Relaxed structures from a DFT study of the reaction O-H* + SnI4 → O-SnI3* + HI (first ligand exchange) on hydroxylated wurtzite ZnO(0001), with 5.6 bridging OH per nm²

They can include metastable forms and reference structures, such as a clean host or a free molecule. Learned potentials proposed many of the starting structures, and made any amorphous part.

A slab (H12I4O54SnZn48), relaxed in r2SCAN+rVV10 with the first 54 atoms held:
119
Lattice="11.174 0 0 -5.587 9.677 0 0 0 30" pbc="T T F"
H 0.863 1.576 6
H 6.45 1.576 6
H 0.863 4.802 6
H 6.45 4.801 6
H 0.863 8.027 6
H 6.45 8.027 6
O 0.86 1.577 6.964
O 6.447 1.577 6.964
O 3.672 3.197 6.997
O 9.259 3.197 6.997
O 0.86 4.803 6.964
O 6.447 4.803 6.964
O -1.915 6.423 6.997
O 3.672 6.423 6.997
O 0.86 8.028 6.964
O 6.447 8.029 6.964
O -1.915 9.648 6.997
O 3.672 9.649 6.997
Zn 4.475 1.585 7.592
Zn 10.062 1.585 7.592
Zn 1.898 3.19 7.625
Zn 7.486 3.19 7.625
Zn -1.112 4.81 7.592
Zn 4.475 4.81 7.592
Zn -3.689 6.416 7.625
Zn 1.899 6.416 7.625
Zn -1.112 8.036 7.592
Zn 4.475 8.036 7.592
Zn -3.689 9.642 7.625
Zn 1.898 9.642 7.625
O 4.606 1.587 9.586
O 10.193 1.587 9.586
O 1.751 3.179 9.559
O 7.339 3.179 9.559
O -0.981 4.812 9.586
O 4.606 4.812 9.586
O 1.752 6.405 9.559
O 7.339 6.405 9.559
O -0.981 8.038 9.586
O 4.606 8.038 9.586
O -3.836 9.63 9.559
O 1.751 9.63 9.559
Zn 3.638 3.2 10.166
Zn 9.225 3.2 10.166
Zn -1.949 6.425 10.166
Zn 3.638 6.425 10.166
Zn -1.949 9.651 10.166
Zn 3.638 9.651 10.166
Zn 0.864 1.565 10.272
Zn 6.451 1.565 10.272
Zn 0.864 4.791 10.272
Zn 6.451 4.79 10.272
Zn 0.864 8.016 10.272
Zn 6.451 8.016 10.272
O 3.618 3.172 12.126
O 9.198 3.229 12.142
O -1.946 6.439 12.127
O 3.598 6.391 12.134
O -2.001 9.611 12.136
O 3.58 9.645 12.142
O 0.863 1.568 12.215
O 6.493 1.595 12.241
O 0.894 4.768 12.23
O 6.446 4.797 12.221
O 0.894 8.034 12.245
O 6.405 8.064 12.198
Zn 4.563 1.549 12.682
Zn 10.134 1.585 12.707
Zn -1.003 4.828 12.741
Zn 4.516 8.018 12.748
Zn 4.54 4.788 12.754
Zn 7.367 6.457 12.772
Zn -1.004 8.043 12.779
Zn 1.812 3.144 12.918
Zn 7.395 3.221 12.925
Zn 1.789 6.393 12.924
Zn -3.825 9.637 12.928
Zn 1.786 9.65 12.964
O 4.583 1.462 14.601
O 10.064 1.619 14.633
O 4.553 4.718 14.703
O -0.981 4.914 14.696
O 7.368 6.543 14.7
O -0.966 8.035 14.74
O 4.413 7.983 14.679
O 1.879 3.049 14.896
O 1.777 6.318 14.905
O -3.857 9.626 14.899
O 7.35 0.029 15.006
O 7.424 3.324 14.968
Zn -1.966 6.474 15.277
Zn -1.971 9.606 15.34
Zn 6.355 1.699 15.423
Zn 3.771 3.07 15.397
Zn -1.819 3.273 15.381
Zn 6.388 4.98 15.367
Zn 3.698 9.661 15.376
Zn 0.844 4.637 15.467
Zn 3.709 6.334 15.472
Zn 0.863 7.965 15.532
Zn 0.656 1.544 15.591
Zn 6.235 8.057 15.552
O 5.559 6.396 16.628
O -0.209 3.241 16.658
O 5.266 9.672 16.695
O 5.141 2.542 16.858
O 4.151 0.09 17.28
H 4.543 0.992 17.377
O 0.462 7.956 17.414
H -0.705 9.093 17.451
H 5.42 3.123 17.574
H -0.256 3.31 17.623
H 5.496 6.379 17.588
H 10.762 0.004 17.653
I -2.526 6.39 17.923
I 2.707 5.32 18.004
Sn 0.243 6.646 18.829
I -0.245 4.247 20.214
I 0.529 8.285 20.952

A slab (H12I4O54SnZn48), relaxed in r2SCAN+rVV10 with the first 54 atoms held:
119
Lattice="11.174 0 0 -5.587 9.677 0 0 0 30" pbc="T T F"
H 0.863 1.576 6
H 6.45 1.576 6
H 0.863 4.802 6
H 6.45 4.801 6
H 0.863 8.027 6
H 6.45 8.027 6
O 0.86 1.577 6.964
O 6.447 1.577 6.964
O 3.672 3.197 6.997
O 9.259 3.197 6.997
O 0.86 4.803 6.964
O 6.447 4.803 6.964
O -1.915 6.423 6.997
O 3.672 6.423 6.997
O 0.86 8.028 6.964
O 6.447 8.029 6.964
O -1.915 9.648 6.997
O 3.672 9.649 6.997
Zn 4.475 1.585 7.592
Zn 10.062 1.585 7.592
Zn 1.898 3.19 7.625
Zn 7.486 3.19 7.625
Zn -1.112 4.81 7.592
Zn 4.475 4.81 7.592
Zn -3.689 6.416 7.625
Zn 1.899 6.416 7.625
Zn -1.112 8.036 7.592
Zn 4.475 8.036 7.592
Zn -3.689 9.642 7.625
Zn 1.898 9.642 7.625
O 4.606 1.587 9.586
O 10.193 1.587 9.586
O 1.751 3.179 9.559
O 7.339 3.179 9.559
O -0.981 4.812 9.586
O 4.606 4.812 9.586
O 1.752 6.405 9.559
O 7.339 6.405 9.559
O -0.981 8.038 9.586
O 4.606 8.038 9.586
O -3.836 9.63 9.559
O 1.751 9.63 9.559
Zn 3.638 3.2 10.166
Zn 9.225 3.2 10.166
Zn -1.949 6.425 10.166
Zn 3.638 6.425 10.166
Zn -1.949 9.651 10.166
Zn 3.638 9.651 10.166
Zn 0.864 1.565 10.272
Zn 6.451 1.565 10.272
Zn 0.864 4.791 10.272
Zn 6.451 4.79 10.272
Zn 0.864 8.016 10.272
Zn 6.451 8.016 10.272
O 3.619 3.168 12.128
O 9.213 3.233 12.133
O -1.971 6.44 12.139
O 3.592 6.405 12.126
O -1.996 9.619 12.145
O 3.574 9.652 12.138
O 0.871 1.559 12.216
O 6.487 1.593 12.242
O 0.895 4.769 12.232
O 6.447 4.792 12.203
O 6.417 8.048 12.206
O 0.887 8.034 12.251
Zn 4.567 1.554 12.705
Zn 10.138 1.587 12.696
Zn -1.006 4.836 12.741
Zn 4.548 4.799 12.724
Zn 4.521 8.028 12.732
Zn 7.343 6.428 12.833
Zn -1.014 8.038 12.777
Zn 1.813 3.142 12.911
Zn 7.405 3.228 12.909
Zn 1.791 6.394 12.92
Zn -3.823 9.626 12.931
Zn 1.782 9.654 12.965
O 4.591 1.475 14.644
O 10.086 1.623 14.619
O 4.527 4.763 14.651
O -0.965 4.934 14.697
O -0.985 8.03 14.746
O 4.416 8.021 14.66
O 7.311 6.454 14.767
O 1.88 3.045 14.897
O 7.474 3.315 14.901
O 1.782 6.328 14.908
O -3.851 9.602 14.914
O 7.343 0.035 15.017
Zn -2.005 6.464 15.256
Zn -1.964 9.619 15.337
Zn 9.286 0.007 15.369
Zn 6.38 1.734 15.419
Zn 3.777 3.115 15.362
Zn -1.806 3.28 15.359
Zn 3.714 6.364 15.43
Zn 0.851 4.641 15.465
Zn 6.306 4.86 15.548
Zn 0.856 7.965 15.513
Zn 6.225 8.024 15.547
Zn 0.661 1.54 15.579
O 10.854 0.02 16.702
O 5.406 3.084 16.657
O -0.213 3.248 16.654
O 5.461 6.435 16.654
O 4.233 0.042 17.289
O 0.426 7.925 17.403
H -0.629 8.976 17.419
H 5.306 2.906 17.598
H -0.278 3.311 17.618
H 5.333 6.439 17.607
H 10.736 0.074 17.655
I -2.585 6.417 17.946
I 2.63 5.275 18.032
H -2.024 9.539 17.959
Sn 0.201 6.595 18.814
I -0.357 4.213 20.218
I 0.424 8.268 20.926

A slab (H12I4O54SnZn48), relaxed in r2SCAN+rVV10 with the first 54 atoms held:
119
Lattice="11.174 0 0 -5.587 9.677 0 0 0 30" pbc="T T F"
H 0.863 1.576 6
H 6.45 1.576 6
H 0.863 4.802 6
H 6.45 4.802 6
H 0.863 8.027 6
H 6.45 8.027 6
O 0.86 1.577 6.964
O 6.447 1.577 6.964
O 3.672 3.197 6.997
O 9.259 3.197 6.997
O 0.86 4.803 6.964
O 6.447 4.803 6.964
O -1.915 6.423 6.997
O 3.672 6.423 6.997
O 0.86 8.028 6.964
O 6.447 8.029 6.964
O -1.915 9.648 6.997
O 3.672 9.648 6.997
Zn 4.475 1.585 7.592
Zn 10.062 1.585 7.592
Zn 1.898 3.19 7.626
Zn 7.486 3.19 7.626
Zn -1.112 4.81 7.592
Zn 4.475 4.81 7.592
Zn -3.688 6.416 7.626
Zn 1.898 6.416 7.626
Zn -1.112 8.036 7.592
Zn 4.475 8.036 7.592
Zn -3.688 9.642 7.626
Zn 1.898 9.642 7.626
O 4.606 1.587 9.586
O 10.193 1.587 9.586
O 1.752 3.179 9.559
O 7.339 3.179 9.559
O -0.981 4.812 9.586
O 4.606 4.812 9.586
O 1.752 6.405 9.559
O 7.339 6.405 9.559
O -0.981 8.038 9.586
O 4.606 8.038 9.586
O -3.836 9.63 9.559
O 1.752 9.63 9.559
Zn 3.638 3.2 10.166
Zn 9.225 3.2 10.166
Zn -1.949 6.425 10.166
Zn 3.638 6.425 10.166
Zn -1.949 9.651 10.166
Zn 3.638 9.651 10.166
Zn 0.864 1.565 10.272
Zn 6.451 1.565 10.272
Zn 0.864 4.791 10.272
Zn 6.451 4.79 10.272
Zn 0.864 8.016 10.272
Zn 6.451 8.016 10.272
O 9.198 0.009 12.134
O 3.586 3.182 12.117
O 9.19 3.194 12.149
O 3.59 6.426 12.118
O -1.978 9.609 12.135
O 0.89 1.544 12.23
O 6.457 1.582 12.212
O 0.892 4.803 12.239
O 6.422 4.789 12.209
O -1.98 6.406 12.176
O 6.453 8.033 12.21
O 0.896 8.062 12.229
Zn 4.549 1.575 12.695
Zn -1.003 4.776 12.734
Zn 4.517 4.801 12.729
Zn -0.993 8.035 12.738
Zn 4.541 8.044 12.689
Zn 10.17 1.594 12.767
Zn 7.394 0.005 12.935
Zn 1.792 3.16 12.925
Zn 7.349 3.194 12.914
Zn 1.795 6.443 12.923
Zn 7.308 6.402 12.868
Zn -3.783 9.61 12.94
O 4.505 1.546 14.61
O 4.414 4.8 14.646
O 4.508 8.058 14.604
O -0.952 1.659 14.72
O -0.982 4.79 14.726
O -0.954 7.945 14.717
O 7.446 0.096 14.922
O 1.776 3.119 14.909
O 7.334 3.233 14.877
O 7.316 6.378 14.856
O 1.782 6.508 14.908
O -3.726 9.514 14.93
Zn -1.982 6.383 14.993
Zn 9.205 3.197 15.322
Zn 9.337 0.008 15.364
Zn 3.691 3.139 15.395
Zn 0.886 4.819 15.415
Zn 3.702 6.464 15.387
Zn -1.835 9.601 15.386
Zn 0.838 1.437 15.57
Zn 6.251 1.634 15.573
Zn 6.197 4.791 15.581
Zn 6.246 7.986 15.574
Zn 0.842 8.178 15.579
O 5.329 3.182 16.669
O 5.355 6.414 16.662
O 5.293 9.621 16.686
O -0.269 9.651 16.671
O -1.571 3.364 17.32
O 0.49 4.839 17.31
H -0.728 3.954 17.414
H 5.189 3.205 17.622
H 5.207 6.38 17.614
H -0.342 9.61 17.63
H 5.239 9.558 17.644
H -1.364 2.541 17.777
I 2.118 1.949 18.147
I 2.195 7.678 18.146
Sn 1.733 4.849 18.788
I 4.311 4.789 19.814
I 0.185 4.815 20.986

A slab (H11I3O54SnZn48), relaxed in r2SCAN+rVV10 with the first 54 atoms held:
117
Lattice="11.174 0 0 -5.587 9.677 0 0 0 30" pbc="T T F"
H 0.863 1.576 6
H 6.45 1.576 6
H 0.863 4.802 6
H 6.45 4.801 6
H 0.863 8.027 6
H 6.45 8.027 6
O 0.86 1.577 6.964
O 6.447 1.577 6.964
O 3.672 3.197 6.997
O 9.259 3.197 6.997
O 0.86 4.803 6.964
O 6.447 4.803 6.964
O -1.915 6.423 6.997
O 3.672 6.423 6.997
O 0.86 8.028 6.964
O 6.447 8.029 6.964
O -1.915 9.648 6.997
O 3.672 9.649 6.997
Zn 4.475 1.585 7.592
Zn 10.062 1.585 7.592
Zn 1.898 3.19 7.625
Zn 7.486 3.19 7.625
Zn -1.112 4.81 7.592
Zn 4.475 4.81 7.592
Zn -3.689 6.416 7.625
Zn 1.899 6.416 7.625
Zn -1.112 8.036 7.592
Zn 4.475 8.036 7.592
Zn -3.689 9.642 7.625
Zn 1.898 9.642 7.625
O 4.606 1.587 9.586
O 10.193 1.587 9.586
O 1.751 3.179 9.559
O 7.339 3.179 9.559
O -0.981 4.812 9.586
O 4.606 4.812 9.586
O 1.752 6.405 9.559
O 7.339 6.405 9.559
O -0.981 8.038 9.586
O 4.606 8.038 9.586
O -3.836 9.63 9.559
O 1.751 9.63 9.559
Zn 3.638 3.2 10.166
Zn 9.225 3.2 10.166
Zn -1.949 6.425 10.166
Zn 3.638 6.425 10.166
Zn -1.949 9.651 10.166
Zn 3.638 9.651 10.166
Zn 0.864 1.565 10.272
Zn 6.451 1.565 10.272
Zn 0.864 4.791 10.272
Zn 6.451 4.79 10.272
Zn 0.864 8.016 10.272
Zn 6.451 8.016 10.272
O 9.193 0.001 12.143
O 3.606 3.16 12.138
O 9.206 3.237 12.139
O 3.611 6.418 12.121
O -1.966 9.597 12.132
O 0.862 1.557 12.224
O 6.454 1.591 12.225
O 0.897 4.774 12.238
O 6.433 4.832 12.204
O -1.96 6.419 12.161
O 6.432 7.994 12.2
O 0.885 8.054 12.242
Zn 4.546 1.542 12.731
Zn 10.135 1.617 12.744
Zn 4.538 4.795 12.727
Zn 4.541 8.04 12.73
Zn 7.365 3.234 12.844
Zn -1 4.826 12.794
Zn -1.009 8.015 12.815
Zn -3.804 9.591 12.837
Zn 1.802 3.146 12.919
Zn 1.802 6.418 12.874
Zn 7.376 6.416 12.921
Zn 1.799 9.675 12.925
O 4.525 1.442 14.676
O 10.12 1.718 14.698
O 4.456 4.749 14.656
O 4.459 8.07 14.657
O 7.334 3.319 14.802
O -0.911 4.838 14.76
O 1.828 6.418 14.847
O -0.954 8.002 14.784
O -3.827 9.504 14.784
O 7.406 0.126 14.939
O 1.811 3.031 14.933
O 7.36 6.417 14.878
Zn 9.207 3.298 15.337
Zn 9.322 0.047 15.385
Zn 0.77 1.408 15.407
Zn 6.335 1.726 15.396
Zn 3.738 3.099 15.404
Zn 0.921 4.76 15.429
Zn -1.942 6.419 15.439
Zn 3.704 6.411 15.39
Zn -1.973 9.553 15.386
Zn 6.243 4.858 15.537
Zn 0.917 8.087 15.472
Zn 6.249 7.991 15.569
O 10.959 0.065 16.653
O 5.397 3.069 16.679
O 5.313 6.414 16.67
O -2.068 3.673 17.322
O -1.719 6.136 17.353
O 1.003 8.164 17.372
H -1.886 4.706 17.452
H 10.953 0.17 17.609
H 5.208 2.867 17.602
H 5.198 6.402 17.625
H 8.26 3.481 17.74
I 1.504 4.655 18.007
I -2.172 9.646 18.024
Sn -0.349 7.163 18.271
I -0.46 7.052 20.945

A slab (H11I3O54SnZn48), relaxed in r2SCAN+rVV10 with the first 54 atoms held:
117
Lattice="11.174 0 0 -5.587 9.677 0 0 0 30" pbc="T T F"
H 0.863 1.576 6
H 6.45 1.576 6
H 0.863 4.802 6
H 6.45 4.802 6
H 0.863 8.027 6
H 6.45 8.027 6
O 0.86 1.577 6.964
O 6.447 1.577 6.964
O 3.672 3.197 6.997
O 9.259 3.197 6.997
O 0.86 4.803 6.964
O 6.447 4.803 6.964
O -1.915 6.423 6.997
O 3.672 6.423 6.997
O 0.86 8.028 6.964
O 6.447 8.029 6.964
O -1.915 9.648 6.997
O 3.672 9.648 6.997
Zn 4.475 1.585 7.592
Zn 10.062 1.585 7.592
Zn 1.898 3.19 7.626
Zn 7.486 3.19 7.626
Zn -1.112 4.81 7.592
Zn 4.475 4.81 7.592
Zn -3.688 6.416 7.626
Zn 1.898 6.416 7.626
Zn -1.112 8.036 7.592
Zn 4.475 8.036 7.592
Zn -3.688 9.642 7.626
Zn 1.898 9.642 7.626
O 4.606 1.587 9.586
O 10.193 1.587 9.586
O 1.752 3.179 9.559
O 7.339 3.179 9.559
O -0.981 4.812 9.586
O 4.606 4.812 9.586
O 1.752 6.405 9.559
O 7.339 6.405 9.559
O -0.981 8.038 9.586
O 4.606 8.038 9.586
O -3.836 9.63 9.559
O 1.752 9.63 9.559
Zn 3.638 3.2 10.166
Zn 9.225 3.2 10.166
Zn -1.949 6.425 10.166
Zn 3.638 6.425 10.166
Zn -1.949 9.651 10.166
Zn 3.638 9.651 10.166
Zn 0.864 1.565 10.272
Zn 6.451 1.565 10.272
Zn 0.864 4.791 10.272
Zn 6.451 4.79 10.272
Zn 0.864 8.016 10.272
Zn 6.451 8.016 10.272
O 9.194 0.001 12.143
O 3.605 3.159 12.137
O 9.206 3.237 12.139
O 3.611 6.418 12.12
O -1.966 9.598 12.132
O 0.862 1.558 12.224
O 6.454 1.592 12.224
O 0.898 4.774 12.238
O 6.433 4.831 12.203
O -1.96 6.419 12.16
O 6.433 7.994 12.199
O 0.884 8.055 12.241
Zn 4.547 1.543 12.73
Zn 10.135 1.617 12.745
Zn 4.538 4.795 12.727
Zn 4.542 8.039 12.727
Zn 7.365 3.234 12.846
Zn -0.999 4.825 12.794
Zn -1.01 8.015 12.814
Zn -3.804 9.592 12.837
Zn 1.801 3.146 12.922
Zn 1.802 6.419 12.874
Zn 7.376 6.415 12.92
Zn 1.799 9.676 12.923
O 4.525 1.442 14.675
O 10.121 1.717 14.7
O 4.456 4.747 14.656
O 4.46 8.068 14.654
O 7.336 3.319 14.804
O -0.909 4.838 14.76
O 1.828 6.421 14.846
O -0.955 8.003 14.783
O -3.827 9.506 14.783
O 7.407 0.127 14.936
O 1.81 3.032 14.936
O 7.36 6.416 14.878
Zn 9.208 3.298 15.339
Zn 9.321 0.044 15.383
Zn 0.768 1.407 15.408
Zn 6.335 1.724 15.397
Zn 3.736 3.098 15.407
Zn 0.923 4.762 15.431
Zn -1.941 6.421 15.439
Zn 3.705 6.409 15.389
Zn -1.974 9.555 15.385
Zn 6.243 4.856 15.538
Zn 0.916 8.089 15.47
Zn 6.249 7.99 15.567
O 10.956 0.057 16.651
O 5.393 3.065 16.679
O 5.313 6.411 16.669
O -2.05 3.679 17.322
O -1.712 6.139 17.352
O 0.995 8.187 17.369
H -1.872 4.714 17.452
H 10.945 0.144 17.609
H 5.208 2.863 17.603
H 5.198 6.394 17.624
H 8.292 3.476 17.762
I 1.525 4.688 18.009
I -2.188 9.648 18.022
Sn -0.349 7.176 18.271
I -0.464 7.065 20.944

A slab (H11I3O54SnZn48), relaxed in r2SCAN+rVV10 with the first 54 atoms held:
117
Lattice="11.174 0 0 -5.587 9.677 0 0 0 30" pbc="T T F"
H 0.863 1.576 6
H 6.45 1.576 6
H 0.863 4.802 6
H 6.45 4.801 6
H 0.863 8.027 6
H 6.45 8.027 6
O 0.86 1.577 6.964
O 6.447 1.577 6.964
O 3.672 3.197 6.997
O 9.259 3.197 6.997
O 0.86 4.803 6.964
O 6.447 4.803 6.964
O -1.915 6.423 6.997
O 3.672 6.423 6.997
O 0.86 8.028 6.964
O 6.447 8.029 6.964
O -1.915 9.648 6.997
O 3.672 9.649 6.997
Zn 4.475 1.585 7.592
Zn 10.062 1.585 7.592
Zn 1.898 3.19 7.625
Zn 7.486 3.19 7.625
Zn -1.112 4.81 7.592
Zn 4.475 4.81 7.592
Zn -3.689 6.416 7.625
Zn 1.899 6.416 7.625
Zn -1.112 8.036 7.592
Zn 4.475 8.036 7.592
Zn -3.689 9.642 7.625
Zn 1.898 9.642 7.625
O 4.606 1.587 9.586
O 10.193 1.587 9.586
O 1.751 3.179 9.559
O 7.339 3.179 9.559
O -0.981 4.812 9.586
O 4.606 4.812 9.586
O 1.752 6.405 9.559
O 7.339 6.405 9.559
O -0.981 8.038 9.586
O 4.606 8.038 9.586
O -3.836 9.63 9.559
O 1.751 9.63 9.559
Zn 3.638 3.2 10.166
Zn 9.225 3.2 10.166
Zn -1.949 6.425 10.166
Zn 3.638 6.425 10.166
Zn -1.949 9.651 10.166
Zn 3.638 9.651 10.166
Zn 0.864 1.565 10.272
Zn 6.451 1.565 10.272
Zn 0.864 4.791 10.272
Zn 6.451 4.79 10.272
Zn 0.864 8.016 10.272
Zn 6.451 8.016 10.272
O 9.206 0.01 12.133
O 3.583 3.169 12.124
O -1.989 6.386 12.143
O 3.6 6.421 12.116
O -1.976 9.609 12.135
O 0.893 1.547 12.233
O 6.454 1.594 12.219
O 9.194 3.208 12.163
O 6.433 4.789 12.209
O 6.469 8.03 12.206
O 0.879 8.069 12.229
O 0.877 4.808 12.25
Zn 4.548 1.563 12.711
Zn 4.532 4.789 12.706
Zn -1.032 7.997 12.725
Zn 4.561 8.043 12.673
Zn 10.173 1.604 12.757
Zn -1.022 4.807 12.798
Zn 7.397 0.01 12.909
Zn 1.784 3.167 12.928
Zn 7.354 3.203 12.926
Zn 1.794 6.45 12.883
Zn 7.341 6.401 12.89
Zn -3.78 9.607 12.943
O 4.509 1.509 14.64
O 4.429 4.765 14.626
O 4.521 8.052 14.584
O -0.951 1.666 14.716
O -1.013 7.886 14.674
O -0.987 4.813 14.784
O 7.284 6.37 14.843
O 7.452 0.092 14.902
O 1.769 3.139 14.923
O 7.331 3.224 14.91
O 1.812 6.56 14.876
O -3.719 9.523 14.934
Zn 9.348 0.004 15.335
Zn 9.223 3.202 15.312
Zn -2.018 6.372 15.349
Zn 3.714 6.44 15.322
Zn 3.687 3.126 15.379
Zn 0.915 4.861 15.413
Zn 0.794 8.16 15.421
Zn -1.823 9.539 15.369
Zn 0.828 1.419 15.561
Zn 6.262 1.611 15.569
Zn 6.196 4.799 15.567
Zn 6.251 7.962 15.578
O 5.298 3.139 16.699
O 5.258 6.379 16.666
O -0.19 9.517 16.665
O 5.289 9.539 16.654
O 0.814 5.421 17.257
O -1.707 3.171 17.392
H 5.11 3.107 17.641
H 5.165 6.391 17.622
H -0.311 9.338 17.603
H 5.26 9.665 17.607
H 8.607 3.415 17.763
I -2.392 6.528 18.041
I 1.649 2.159 18.235
Sn -0.295 4.33 18.339
I -0.681 4.222 20.998
